Relaxed structures from a DFT study of an O vacancy in a stack of amorphous SiO2 between W(110) electrodes with 1.8 more O per nm²

They can include metastable forms and reference structures, such as a clean host or a free molecule. Learned potentials proposed many of the starting structures, and made any amorphous part.

A periodic cell (O87Si42W80), relaxed in r2SCAN:
209
Lattice="10.3903 0 0 -0.9665 10.9352 0 -0.2517 0.1854 28.5245" pbc="T T T"
W 4.724 1.243 0.025
W 9.812 2.652 0.04
W 7.129 3.419 -0.002
W 9.15 10.772 0.023
W 1.86 4.682 0.064
W 6.982 6.129 0.069
W 1.531 7.511 0.052
W 9.411 8.039 0.072
W 4.063 9.553 0.059
W 3.514 0.317 2.191
W 0.882 0.957 2.201
W 8.6 1.663 2.165
W 5.951 2.38 2.206
W 3.307 3.03 2.203
W 0.631 3.682 2.199
W 8.382 4.383 2.195
W 5.695 5.083 2.195
W 3.065 5.771 2.201
W 0.408 6.415 2.215
W 8.139 7.099 2.18
W 5.468 7.826 2.211
W 2.819 8.517 2.208
W 0.165 9.167 2.224
W 7.881 9.852 2.174
W 5.228 10.572 2.24
W 7.394 0.646 4.449
W 2.093 1.999 4.434
W 7.157 3.37 4.436
W 1.848 4.732 4.442
W 9.578 5.422 4.414
W 6.917 6.096 4.446
W 4.253 6.797 4.438
W 1.616 7.464 4.447
W 9.34 8.161 4.434
W 6.682 8.835 4.426
W 1.363 10.211 4.448
W 9.094 10.894 4.435
W 4.741 1.324 4.46
W 9.815 2.679 4.456
W 4.491 4.063 4.46
W 4.007 9.54 4.461
W 0.631 3.708 6.646
W 8.128 7.136 6.639
W 3.545 0.282 6.719
W 0.874 0.968 6.707
W 8.614 1.675 6.707
W 5.95 2.343 6.74
W 3.294 3.025 6.692
W 8.355 4.396 6.692
W 5.702 5.076 6.682
W 3.025 5.766 6.724
W 0.398 6.425 6.673
W 5.454 7.812 6.662
W 2.806 8.49 6.686
W 0.183 9.143 6.667
W 7.905 9.907 6.651
W 5.227 10.565 6.716
W 4.213 6.873 8.75
W 1.996 1.99 8.819
W 7.164 3.405 8.823
W 9.617 5.419 8.791
W 9.374 8.178 8.805
W 6.705 8.849 8.764
W 9.77 2.713 8.914
W 1.814 4.741 8.867
W 6.986 6.208 8.909
W 4.082 9.477 8.946
W 1.43 10.095 8.869
W 9.118 10.791 8.871
W 4.723 1.326 9.019
W 4.422 3.992 8.991
W 7.377 0.64 9.058
W 1.545 7.461 9.326
O 2.984 0.675 10.03
O 0.429 1.486 10.328
O 6.146 4.584 10.254
O 8.201 2.436 10.449
O 3.157 4.768 10.581
O 4.512 2.654 10.707
Si 7.766 7.817 10.912
Si 6.044 9.916 10.904
O 1.25 7.343 11.228
Si 6.926 5.52 11.42
O 4.42 9.681 11.381
Si 3.45 3.513 11.607
Si 0.765 1.881 11.909
O 9.016 7.278 11.87
O 6.937 8.898 11.902
O 2.107 2.738 11.999
Si 8.388 2.982 12.008
O 8.057 4.553 12.066
O 9.923 2.77 12.427
Si 0.13 7.494 12.406
O 5.872 5.897 12.585
O 0.892 0.598 12.841
O 2.309 10.417 12.818
Si 3.87 10.095 12.862
O 4.065 4.038 12.993
O 0.134 8.994 12.975
O 7.444 2.238 13.053
O 5.598 0.501 13.281
Si 0.831 10.346 13.441
Si 4.902 5.227 13.688
O 0.418 6.518 13.693
O 4.263 8.943 13.907
Si 6.764 1.223 14.096
O 3.959 6.363 14.297
O 7.848 0.152 14.652
O 5.706 4.607 14.913
Si 3.73 7.824 14.918
O 2.142 7.954 15.068
O 0.862 10.419 15.054
Si 0.829 7.02 15.188
O 6.091 2.023 15.327
O -0.25 8.041 15.821
Si 6.019 3.489 16.008
Si 8.555 0.114 16.11
O 1.121 5.837 16.233
Si 0.019 9.604 16.182
O 8.95 10.244 16.184
O 4.406 8.071 16.358
O 8.85 1.628 16.514
O 7.502 3.898 16.509
O -0.218 3.747 16.838
Si 8.744 3.084 17.135
O 4.906 3.455 17.18
O 6.61 10.349 17.164
Si 0.915 4.742 17.394
O 2.337 4.011 17.621
O 0.792 9.733 17.595
Si 4.256 7.866 17.953
O 5.27 0.303 18.085
O 4.829 6.39 18.248
Si 3.7 3.451 18.274
O 2.714 8.091 18.436
Si 5.656 10.399 18.427
O 8.412 2.979 18.701
O 0.345 5.34 18.794
O 5.219 8.881 18.767
O 3.433 1.972 18.858
Si 1.602 9.204 18.893
Si 4.338 0.735 19.376
O 6.741 4.99 19.525
O 4.181 4.31 19.567
Si 5.22 5.548 19.573
O 2.356 10.428 19.65
O 7.278 0.179 19.733
Si 7.74 3.771 19.932
O 0.53 8.585 19.94
Si 0.103 4.986 20.362
Si 6.35 1.115 20.734
O 6.865 2.671 20.735
O 9.016 4.398 20.705
O 1.274 3.938 20.784
O 4.965 6.492 20.844
O 0.233 6.319 21.24
Si 0.271 7.916 21.395
O 4.131 8.768 21.991
Si 5.109 7.466 22.114
O 9.263 8.41 22.056
O 6.67 0.594 22.246
Si 1.926 3.614 22.228
O 2.846 2.275 22.271
O 6.676 7.807 22.28
O 1.522 8.242 22.359
O 2.388 10.7 22.544
O 2.848 4.846 22.69
O 9.17 1.483 22.804
Si 2.77 9.157 22.802
Si 7.963 8.454 23.021
O 0.67 3.376 23.238
Si 7.931 0.513 23.255
Si 2.781 1.043 23.341
O 4.564 6.695 23.414
O 7.558 9.965 23.379
O 1.199 0.876 23.746
Si 0.013 1.992 23.753
Si 3.772 5.384 23.888
O 4.9 4.309 24.325
O 8.296 7.695 24.42
O 2.996 8.925 24.384
O 7.452 1.004 24.738
O 3.687 1.253 24.667
O 7.379 3.618 24.921
O 2.833 5.739 25.135
O 9.696 2.284 25.192
Si 6.093 4.475 25.396
Si 8.103 2.289 25.473
O 6.563 6.028 25.491
Si 7.908 6.897 25.764
Si 2.56 8.875 25.92
Si 3.346 1.038 26.278
O 9.106 5.973 26.338
O 1.573 7.612 26.289
O 1.797 10.294 26.287
O 1.892 1.85 26.416
Si 2.216 6.009 26.611
O 5.58 3.94 26.837
O 3.898 8.595 26.831
O 7.919 2.318 27.115
O 7.532 7.888 27.056
O 7.281 10.601 27.347
W 9.393 5.532 28.23
W 1.776 2.185 28.293
W 7.076 0.839 28.497
W 4.257 4.354 28.468
W 4.075 7.004 28.503
W 6.445 9.095 28.488
W 1.102 10.379 28.515

A periodic cell (O87Si42W80), relaxed in HSE06:
209
Lattice="10.3903 0 0 -0.9665 10.9352 0 -0.2517 0.1854 28.5245" pbc="T T T"
W 4.719 1.226 0.05
W 7.136 3.413 0.014
W 4.331 6.813 0.011
W 1.353 10.183 0.008
W 9.147 10.767 0.042
W 9.802 2.641 0.056
W 1.872 4.679 0.077
W 6.992 6.122 0.085
W 1.526 7.501 0.071
W 9.411 8.024 0.095
W 4.055 9.54 0.075
W 3.51 0.311 2.199
W 0.879 0.947 2.21
W 8.605 1.656 2.17
W 5.952 2.368 2.215
W 3.309 3.024 2.215
W 0.632 3.675 2.197
W 8.382 4.371 2.207
W 5.701 5.073 2.209
W 3.067 5.767 2.211
W 0.413 6.407 2.231
W 8.142 7.085 2.187
W 5.468 7.816 2.219
W 2.819 8.513 2.218
W 0.165 9.156 2.234
W 7.877 9.84 2.182
W 5.228 10.564 2.246
W 7.393 0.637 4.45
W 2.096 1.993 4.432
W 7.162 3.36 4.437
W 1.85 4.723 4.444
W 9.582 5.414 4.413
W 4.256 6.792 4.435
W 1.619 7.455 4.45
W 9.341 8.155 4.439
W 6.685 8.827 4.428
W 1.364 10.205 4.448
W 9.098 10.887 4.436
W 4.743 1.315 4.46
W 9.816 2.67 4.461
W 4.491 4.055 4.461
W 6.919 6.088 4.453
W 4.008 9.532 4.462
W 0.636 3.7 6.641
W 8.129 7.132 6.634
W 3.55 0.273 6.711
W 0.879 0.959 6.703
W 8.618 1.668 6.699
W 5.956 2.337 6.733
W 3.295 3.015 6.684
W 8.355 4.39 6.689
W 5.703 5.07 6.67
W 3.026 5.762 6.722
W 0.397 6.415 6.663
W 5.455 7.802 6.66
W 2.81 8.483 6.674
W 0.187 9.134 6.664
W 7.91 9.906 6.651
W 5.232 10.558 6.711
W 4.211 6.873 8.736
W 1.997 1.978 8.803
W 7.168 3.4 8.804
W 1.821 4.744 8.848
W 9.621 5.418 8.775
W 9.379 8.174 8.782
W 6.7 8.837 8.766
W 1.428 10.101 8.85
W 9.777 2.702 8.896
W 6.993 6.201 8.903
W 4.083 9.468 8.926
W 9.122 10.786 8.858
W 7.384 0.635 9.045
W 4.711 1.329 9.005
W 4.427 3.98 8.974
W 1.541 7.462 9.349
O 2.992 0.675 10.009
O 6.143 4.587 10.209
O 0.441 1.49 10.309
O 8.206 2.422 10.415
O 3.175 4.78 10.547
O 4.51 2.663 10.683
Si 7.719 7.857 10.909
Si 6.038 9.921 10.888
O 1.229 7.366 11.224
Si 6.932 5.507 11.385
O 4.415 9.692 11.368
Si 3.453 3.531 11.579
O 8.993 7.319 11.832
Si 0.777 1.897 11.887
O 6.924 8.932 11.919
O 2.107 2.768 11.975
Si 8.39 2.959 11.978
O 8.027 4.52 12.053
O 9.928 2.778 12.393
Si 0.096 7.527 12.394
O 5.871 5.906 12.536
O 0.921 0.63 12.837
O 2.315 10.415 12.816
Si 3.873 10.084 12.855
O 7.473 2.177 13.015
O 4.064 4.061 12.964
O 0.121 9.025 12.959
O 5.609 0.476 13.295
Si 0.839 10.363 13.434
Si 4.924 5.235 13.655
O 0.365 6.546 13.678
O 4.251 8.923 13.89
Si 6.782 1.205 14.087
O 4 6.357 14.311
O 7.856 0.143 14.67
O 5.764 4.602 14.847
Si 3.728 7.814 14.914
O 2.138 7.917 15.037
O 0.879 10.42 15.047
Si 0.805 7.021 15.172
O 6.114 2.034 15.298
O -0.244 8.06 15.822
Si 6.045 3.503 15.964
Si 8.566 0.111 16.123
O 1.075 5.831 16.21
Si 0.034 9.619 16.181
O 8.976 10.274 16.182
O 4.373 8.091 16.362
O 8.827 1.623 16.542
O 7.52 3.906 16.486
O -0.202 3.716 16.833
Si 8.747 3.089 17.133
O 4.917 3.493 17.12
O 6.646 10.321 17.181
Si 0.917 4.732 17.373
O 2.356 4.033 17.578
O 0.798 9.748 17.598
Si 4.247 7.895 17.958
O 5.309 0.332 18.071
Si 3.723 3.479 18.223
O 4.838 6.428 18.252
Si 5.677 10.411 18.429
O 2.71 8.117 18.455
O 8.408 3.019 18.695
O 3.469 2.001 18.809
O 0.361 5.312 18.784
O 5.208 8.907 18.771
Si 1.607 9.241 18.902
Si 4.364 0.769 19.346
O 4.198 4.33 19.52
O 6.747 5.021 19.534
Si 5.225 5.574 19.566
O 2.376 10.473 19.626
O 7.294 0.194 19.733
Si 7.744 3.8 19.932
O 0.54 8.651 19.968
Si 0.111 4.996 20.356
Si 6.365 1.137 20.722
O 6.873 2.692 20.725
O 9.022 4.418 20.702
O 1.272 3.957 20.818
O 4.958 6.498 20.847
O 0.232 6.352 21.194
Si 0.261 7.94 21.399
O 4.108 8.748 22.032
Si 5.097 7.455 22.129
O 9.245 8.405 22.065
O 6.671 0.615 22.234
O 2.822 2.261 22.297
Si 1.909 3.605 22.259
O 6.662 7.802 22.295
O 1.498 8.24 22.386
O 2.371 10.684 22.581
O 2.834 4.822 22.743
O 9.166 1.474 22.816
Si 2.749 9.142 22.843
Si 7.946 8.453 23.032
Si 7.919 0.514 23.256
O 0.651 3.363 23.259
Si 2.766 1.032 23.367
O 4.572 6.664 23.418
O 7.535 9.964 23.375
O 1.186 0.868 23.772
Si 0 1.978 23.772
Si 3.771 5.374 23.921
O 4.892 4.303 24.37
O 8.276 7.707 24.44
O 2.967 8.901 24.421
O 7.438 1.002 24.738
O 3.673 1.243 24.69
O 7.369 3.609 24.947
O 9.68 2.267 25.206
O 2.853 5.771 25.167
Si 6.093 4.472 25.429
Si 8.089 2.277 25.489
O 6.571 6.021 25.51
Si 7.904 6.902 25.782
Si 2.54 8.857 25.96
Si 3.354 1.021 26.302
O 9.114 5.982 26.344
O 1.542 7.601 26.321
O 1.792 10.285 26.315
O 1.894 1.838 26.439
Si 2.147 5.985 26.608
O 5.583 3.947 26.869
O 3.878 8.559 26.862
O 7.912 2.302 27.134
O 7.529 7.877 27.087
O 7.278 10.59 27.375
W 9.392 5.532 28.212
W 1.781 2.173 28.287
W 7.074 0.826 28.507
W 4.267 4.347 28.501
W 6.45 9.092 28.503

A periodic cell (O87Si42W80), relaxed in HSE06:
209
Lattice="10.3903 0 0 -0.9665 10.9352 0 -0.2517 0.1854 28.5245" pbc="T T T"
W 4.722 1.224 0.048
W 7.138 3.41 0.012
W 4.333 6.81 0.008
W 1.355 10.18 0.007
W 9.149 10.765 0.041
W 9.804 2.638 0.054
W 1.874 4.677 0.077
W 6.994 6.12 0.085
W 1.529 7.499 0.069
W 9.414 8.022 0.094
W 4.058 9.537 0.074
W 3.512 0.308 2.198
W 0.881 0.944 2.209
W 8.607 1.654 2.168
W 5.954 2.366 2.214
W 3.312 3.021 2.215
W 0.634 3.673 2.196
W 8.384 4.368 2.206
W 5.703 5.071 2.206
W 3.07 5.764 2.21
W 0.415 6.404 2.23
W 8.144 7.082 2.186
W 5.471 7.814 2.218
W 2.822 8.51 2.217
W 0.168 9.154 2.233
W 7.879 9.838 2.181
W 5.23 10.562 2.244
W 7.396 0.635 4.449
W 2.098 1.991 4.431
W 7.164 3.358 4.435
W 1.852 4.72 4.442
W 9.585 5.412 4.413
W 4.259 6.789 4.433
W 1.621 7.453 4.448
W 9.344 8.153 4.439
W 6.688 8.824 4.427
W 1.367 10.202 4.447
W 9.101 10.885 4.435
W 4.746 1.312 4.459
W 9.819 2.668 4.46
W 4.494 4.053 4.46
W 6.921 6.086 4.451
W 4.01 9.53 4.461
W 0.638 3.698 6.64
W 8.132 7.131 6.636
W 7.912 9.903 6.649
W 3.552 0.271 6.71
W 0.882 0.957 6.701
W 8.621 1.666 6.697
W 5.958 2.335 6.733
W 3.299 3.013 6.684
W 8.358 4.386 6.688
W 5.707 5.068 6.668
W 3.028 5.76 6.721
W 0.399 6.412 6.663
W 5.456 7.8 6.658
W 2.813 8.48 6.672
W 0.19 9.131 6.666
W 5.235 10.555 6.71
W 4.216 6.868 8.735
W 2 1.977 8.802
W 7.172 3.396 8.805
W 1.826 4.739 8.848
W 9.623 5.412 8.772
W 9.378 8.169 8.783
W 6.709 8.833 8.77
W 1.432 10.101 8.848
W 9.78 2.698 8.894
W 6.989 6.195 8.897
W 4.084 9.468 8.923
W 9.123 10.786 8.854
W 7.386 0.631 9.045
W 4.715 1.325 9.005
W 4.433 3.983 8.977
W 1.553 7.461 9.335
O 2.994 0.675 10.008
O 6.152 4.582 10.217
O 0.443 1.486 10.309
O 8.212 2.425 10.417
O 3.178 4.776 10.55
O 4.513 2.66 10.679
Si 7.688 7.858 10.914
Si 6.031 9.913 10.889
O 1.242 7.366 11.211
Si 6.938 5.508 11.39
O 4.407 9.691 11.368
Si 3.456 3.524 11.579
O 9.012 7.353 11.781
Si 0.779 1.894 11.886
O 6.907 8.927 11.937
O 2.112 2.76 11.976
Si 8.399 2.971 11.976
O 8.057 4.537 12.041
O 9.933 2.778 12.396
Si 0.105 7.535 12.375
O 5.884 5.89 12.552
O 0.914 0.627 12.839
O 2.32 10.441 12.83
Si 3.875 10.094 12.856
O 7.467 2.211 13.017
O 4.07 4.05 12.964
O 0.139 9.027 12.953
O 5.625 0.484 13.279
Si 0.84 10.369 13.439
Si 4.918 5.23 13.659
O 0.353 6.547 13.66
O 4.246 8.938 13.9
Si 6.787 1.22 14.079
O 3.987 6.364 14.283
O 7.871 0.164 14.654
O 5.734 4.611 14.874
Si 3.717 7.815 14.905
O 2.127 7.917 15.022
O 0.864 10.422 15.051
Si 0.796 7.018 15.157
O 6.109 2.035 15.294
O -0.253 8.054 15.812
Si 6.041 3.499 15.972
Si 8.561 0.114 16.116
O 1.07 5.828 16.195
Si 0.022 9.611 16.181
O 8.96 10.257 16.192
O 4.361 8.074 16.355
O 8.836 1.618 16.55
O 7.524 3.901 16.474
O -0.199 3.714 16.831
Si 8.749 3.088 17.13
O 4.926 3.478 17.14
O 6.614 10.329 17.154
Si 0.919 4.734 17.366
O 2.362 4.041 17.571
O 0.789 9.737 17.595
Si 4.239 7.889 17.953
O 5.288 0.333 18.064
Si 3.72 3.478 18.23
O 4.835 6.425 18.253
Si 5.66 10.414 18.413
O 2.703 8.112 18.453
O 8.403 3.024 18.69
O 3.453 2.002 18.819
O 0.364 5.314 18.778
O 5.199 8.909 18.758
Si 1.6 9.235 18.9
Si 4.352 0.767 19.346
O 4.193 4.33 19.527
O 6.744 5.023 19.539
Si 5.221 5.574 19.57
O 2.366 10.469 19.624
O 7.283 0.197 19.714
Si 7.742 3.801 19.93
O 0.533 8.645 19.966
Si 0.113 4.994 20.35
Si 6.361 1.136 20.714
O 6.871 2.69 20.72
O 9.024 4.417 20.697
O 1.274 3.953 20.81
O 4.952 6.501 20.848
O 0.236 6.347 21.193
Si 0.26 7.935 21.398
O 4.108 8.751 22.032
Si 5.095 7.455 22.131
O 9.244 8.398 22.066
O 6.675 0.61 22.223
O 2.824 2.262 22.294
Si 1.91 3.604 22.253
O 6.66 7.8 22.296
O 1.497 8.24 22.383
O 2.372 10.684 22.578
O 2.834 4.822 22.737
O 9.167 1.472 22.809
Si 2.748 9.142 22.84
Si 7.945 8.451 23.031
Si 7.92 0.512 23.248
O 0.651 3.363 23.251
Si 2.766 1.033 23.364
O 4.567 6.665 23.421
O 7.538 9.962 23.372
O 1.186 0.869 23.768
Si 0 1.979 23.765
Si 3.768 5.372 23.919
O 4.892 4.303 24.367
O 8.275 7.706 24.44
O 2.965 8.901 24.419
O 7.438 1.001 24.73
O 3.673 1.243 24.688
O 7.368 3.607 24.944
O 9.679 2.268 25.199
O 2.843 5.759 25.164
Si 6.092 4.47 25.428
Si 8.089 2.276 25.484
O 6.57 6.02 25.51
Si 7.903 6.899 25.781
Si 2.541 8.856 25.959
Si 3.356 1.021 26.3
O 9.114 5.98 26.342
O 1.544 7.6 26.319
O 1.794 10.285 26.314
O 1.895 1.836 26.438
Si 2.147 5.984 26.607
O 5.583 3.944 26.867
O 3.881 8.558 26.858
O 7.913 2.299 27.13
O 7.531 7.873 27.087
O 7.279 10.587 27.373
W 9.395 5.529 28.21
W 1.783 2.171 28.286
W 7.076 0.825 28.506
W 4.27 4.344 28.5
W 6.452 9.089 28.502
